Relaxed structures: Fm-3m Li3Sb(100) on R-3m MgCN2(01-12)

3 cells of Li3Sb(100) on 4 of MgCN2(01-12), with [001] along [2-1-10]; the film is strained by +3.5% and −0.6% in the plane and −1.3% along its normal. The learned potential PET-MAD placed the film on the substrate, for up to three pairs of terminations. DFT then relaxed up to 6 Å on each side of the interface, with the rest of the substrate held and the rest of the film rigid, and the same atoms of each slab alone.

The interface (28 C, 63 Li, 28 Mg, 56 N and 21 Sb atoms), relaxed in r2SCAN+rVV10:
196
Lattice="-6.4857 0 0 -3.2429 -10.1284 0 0 0 53.76" pbc="T T F"
N -8.109 -7.65 6.658
N -4.866 -7.65 6.658
N -4.866 -2.586 6.658
N -1.623 -2.586 6.658
C -8.107 -8.814 6.984
C -4.864 -8.814 6.984
C -4.864 -3.75 6.984
C -1.621 -3.75 6.984
Mg -6.487 -6.347 7.098
Mg -3.244 -6.347 7.098
Mg -6.487 -1.283 7.098
Mg -3.244 -1.283 7.098
N -8.108 -9.995 7.352
N -4.865 -9.995 7.352
N -4.865 -4.931 7.352
N -1.622 -4.931 7.352
N -6.487 -6.572 9.23
N -3.244 -6.572 9.23
N -6.487 -1.508 9.23
N -3.244 -1.508 9.23
C -6.487 -7.718 9.643
C -3.244 -7.718 9.643
Mg -8.108 -5.183 9.593
Mg -4.866 -5.183 9.593
C -6.487 -2.654 9.643
C -3.244 -2.654 9.643
Mg -4.866 -0.119 9.593
Mg -1.623 -0.119 9.593
N -6.486 -8.866 10.056
N -3.243 -8.866 10.056
N -6.486 -3.801 10.056
N -3.243 -3.801 10.056
N -8.107 -5.547 11.775
N -4.864 -5.547 11.775
N -4.864 -0.482 11.775
N -1.621 -0.482 11.775
Mg -6.486 -9.217 12.228
Mg -3.243 -9.217 12.228
C -8.107 -6.685 12.228
C -4.864 -6.685 12.228
Mg -6.486 -4.153 12.228
Mg -3.243 -4.153 12.228
C -4.864 -1.621 12.228
C -1.621 -1.621 12.228
N -8.107 -7.824 12.681
N -4.864 -7.824 12.681
N -4.864 -2.76 12.681
N -1.621 -2.76 12.681
N -6.486 -9.572 14.384
N -3.243 -9.572 14.384
N -6.486 -4.508 14.384
N -3.243 -4.508 14.384
Mg -8.107 -8.179 14.838
Mg -4.864 -8.179 14.838
C -6.486 -5.647 14.838
C -3.243 -5.647 14.838
Mg -4.864 -3.115 14.838
Mg -1.621 -3.115 14.838
C -6.486 -0.583 14.838
C -3.243 -0.583 14.838
N -6.486 -6.786 15.291
N -3.243 -6.786 15.291
N -6.486 -1.721 15.291
N -3.243 -1.721 15.291
N -8.107 -8.534 16.994
N -4.864 -8.534 16.994
N -4.864 -3.47 16.994
N -1.621 -3.47 16.994
C -8.107 -9.673 17.447
C -4.864 -9.673 17.447
Mg -6.486 -7.141 17.447
Mg -3.243 -7.141 17.447
C -4.864 -4.609 17.447
C -1.621 -4.609 17.447
Mg -6.486 -2.077 17.447
Mg -3.243 -2.077 17.447
N -8.107 -5.747 17.9
N -4.864 -5.747 17.9
N -4.864 -0.683 17.9
N -1.621 -0.683 17.9
N -6.489 -7.506 19.631
N -3.247 -7.48 19.623
N -6.483 -2.417 19.606
N -3.242 -2.441 19.62
C -3.25 -8.633 20.025
C -6.479 -8.649 20.078
Mg -8.102 -6.1 20.072
Mg -4.88 -6.098 20.067
C -6.488 -3.553 20.05
C -3.246 -3.579 20.069
Mg -1.638 -1.052 20.077
Mg -4.843 -1.029 20.057
N -3.252 -9.787 20.426
N -6.471 -9.785 20.525
N -6.494 -4.691 20.5
N -3.25 -4.717 20.515
N -4.888 -1.339 22.239
N -8.082 -6.391 22.262
N -4.913 -6.39 22.267
N -1.586 -1.408 22.309
Mg -3.244 -10.076 22.508
C -8.112 -7.562 22.63
C -4.865 -7.562 22.631
Mg -6.486 -4.948 22.636
C -4.861 -2.5 22.646
Mg -3.269 -5.068 22.677
C -1.634 -2.551 22.76
Mg -3.234 -0.002 22.816
N -8.138 -8.724 22.996
N -4.823 -8.726 22.987
N -4.828 -3.635 23.09
N -1.685 -3.696 23.19
Li -8.096 -8.501 24.991
Li -4.805 -8.516 24.983
Li -4.525 -2.755 25.064
Li -1.883 -4.229 25.195
Sb -3.226 -0.303 25.987
Sb -3.2 -6.616 26.099
Li -6.482 -0.707 26.534
Li -6.299 -6.281 26.563
Sb -6.408 -3.501 26.676
Li -4.811 -8.552 27.82
Li -8.048 -8.544 27.803
Li -1.805 -1.989 27.923
Li -4.57 -4.989 27.999
Li -4.657 -1.911 28.027
Li -1.696 -5.088 28.051
Sb -6.415 -6.912 29.53
Sb -6.441 -0.089 29.502
Li -3.202 -6.965 29.633
Li -6.442 -3.478 29.572
Li -3.163 -0.039 29.698
Sb -3.174 -3.476 29.779
Li -8.048 -8.56 31.219
Li -4.805 -8.56 31.219
Li -8.048 -5.184 31.219
Li -4.805 -5.184 31.219
Li -4.805 -1.808 31.219
Li -1.562 -1.808 31.219
Li -6.427 -6.872 32.83
Sb -3.184 -6.872 32.83
Sb -6.427 -3.496 32.83
Li -3.184 -3.496 32.83
Li -6.427 -0.12 32.83
Sb -3.184 -0.12 32.83
Li -8.048 -8.56 34.441
Li -4.805 -8.56 34.441
Li -8.048 -5.184 34.441
Li -4.805 -5.184 34.441
Li -4.805 -1.808 34.441
Li -1.562 -1.808 34.441
Sb -6.427 -6.872 36.052
Li -3.184 -6.872 36.052
Li -6.427 -3.496 36.052
Sb -3.184 -3.496 36.052
Sb -6.427 -0.12 36.052
Li -3.184 -0.12 36.052
Li -8.048 -8.56 37.663
Li -4.805 -8.56 37.663
Li -8.048 -5.184 37.663
Li -4.805 -5.184 37.663
Li -4.805 -1.808 37.663
Li -1.562 -1.808 37.663
Li -6.427 -6.872 39.274
Sb -3.184 -6.872 39.274
Sb -6.427 -3.496 39.274
Li -3.184 -3.496 39.274
Li -6.427 -0.12 39.274
Sb -3.184 -0.12 39.274
Li -8.048 -8.56 40.885
Li -4.805 -8.56 40.885
Li -8.048 -5.184 40.885
Li -4.805 -5.184 40.885
Li -4.805 -1.808 40.885
Li -1.562 -1.808 40.885
Sb -6.427 -6.87 42.451
Li -3.185 -6.881 42.476
Li -6.428 -3.504 42.476
Sb -3.184 -3.494 42.451
Sb -6.427 -0.118 42.451
Li -3.185 -0.128 42.476
Li -4.806 -8.559 44.033
Li -8.049 -5.183 44.033
Li -4.806 -1.807 44.033
Li -8.049 -8.56 44.08
Li -4.806 -5.184 44.08
Li -1.563 -1.808 44.08
Li -6.435 -6.878 45.405
Li -3.192 -3.501 45.405
Li -6.435 -0.125 45.405
Sb -3.178 -6.866 45.718
Sb -6.421 -3.49 45.718
Sb -3.178 -0.114 45.718
Li -4.801 -8.55 47.069
Li -8.044 -5.174 47.069
Li -4.801 -1.798 47.069

The strained slab of Fm-3m Li3Sb(100) alone (63 Li and 21 Sb atoms), relaxed in r2SCAN+rVV10:
84
Lattice="-6.4857 0 0 -3.2429 -10.1284 0 0 0 35.84" pbc="T T F"
Li -4.831 -8.639 6.851
Li -8.07 -8.631 6.968
Li -1.989 -4.816 7.125
Li -4.438 -2.319 7.115
Sb -3.24 -6.963 8.155
Sb -3.179 -0.183 8.155
Sb -6.449 -3.573 8.295
Li -6.216 -6.478 8.488
Li -6.668 -0.654 8.5
Li -8.071 -8.634 9.838
Li -4.832 -8.636 9.84
Li -4.586 -4.999 9.769
Li -1.832 -2.147 9.756
Li -8.128 -5.198 9.927
Li -4.773 -1.952 9.928
Sb -6.427 -6.928 11.439
Li -6.456 -3.573 11.449
Sb -6.474 -0.214 11.439
Li -3.254 -6.975 11.514
Li -3.16 -0.179 11.512
Sb -3.206 -3.571 11.603
Li -8.073 -8.637 13.083
Li -4.83 -8.637 13.083
Li -8.073 -5.261 13.083
Li -4.83 -5.261 13.083
Li -4.83 -1.884 13.083
Li -1.587 -1.884 13.083
Li -6.451 -6.949 14.694
Sb -3.208 -6.949 14.694
Sb -6.451 -3.572 14.694
Li -3.208 -3.572 14.694
Li -6.451 -0.196 14.694
Sb -3.208 -0.196 14.694
Li -8.073 -8.637 16.305
Li -4.83 -8.637 16.305
Li -8.073 -5.261 16.305
Li -4.83 -5.261 16.305
Li -4.83 -1.884 16.305
Li -1.587 -1.884 16.305
Sb -6.451 -6.949 17.916
Li -3.208 -6.949 17.916
Li -6.451 -3.572 17.916
Sb -3.208 -3.572 17.916
Sb -6.451 -0.196 17.916
Li -3.208 -0.196 17.916
Li -8.073 -8.637 19.527
Li -4.83 -8.637 19.527
Li -8.073 -5.261 19.527
Li -4.83 -5.261 19.527
Li -4.83 -1.884 19.527
Li -1.587 -1.884 19.527
Li -6.451 -6.949 21.138
Sb -3.208 -6.949 21.138
Sb -6.451 -3.572 21.138
Li -3.208 -3.572 21.138
Li -6.451 -0.196 21.138
Sb -3.208 -0.196 21.138
Li -8.073 -8.637 22.749
Li -4.83 -8.637 22.749
Li -8.073 -5.261 22.749
Li -4.83 -5.261 22.749
Li -4.83 -1.884 22.749
Li -1.587 -1.884 22.749
Li -3.209 -6.957 24.339
Sb -6.452 -6.947 24.315
Li -6.452 -3.581 24.339
Sb -3.209 -3.571 24.315
Sb -6.452 -0.195 24.315
Li -3.209 -0.205 24.339
Li -8.074 -8.637 25.944
Li -4.831 -8.636 25.897
Li -8.074 -5.26 25.897
Li -4.831 -5.261 25.944
Li -4.831 -1.884 25.897
Li -1.588 -1.885 25.944
Li -6.459 -6.954 27.269
Li -3.216 -3.578 27.269
Li -6.459 -0.202 27.269
Sb -3.203 -6.943 27.581
Sb -6.446 -3.567 27.581
Sb -3.203 -0.191 27.581
Li -4.826 -8.627 28.932
Li -8.069 -5.251 28.932
Li -4.826 -1.875 28.932
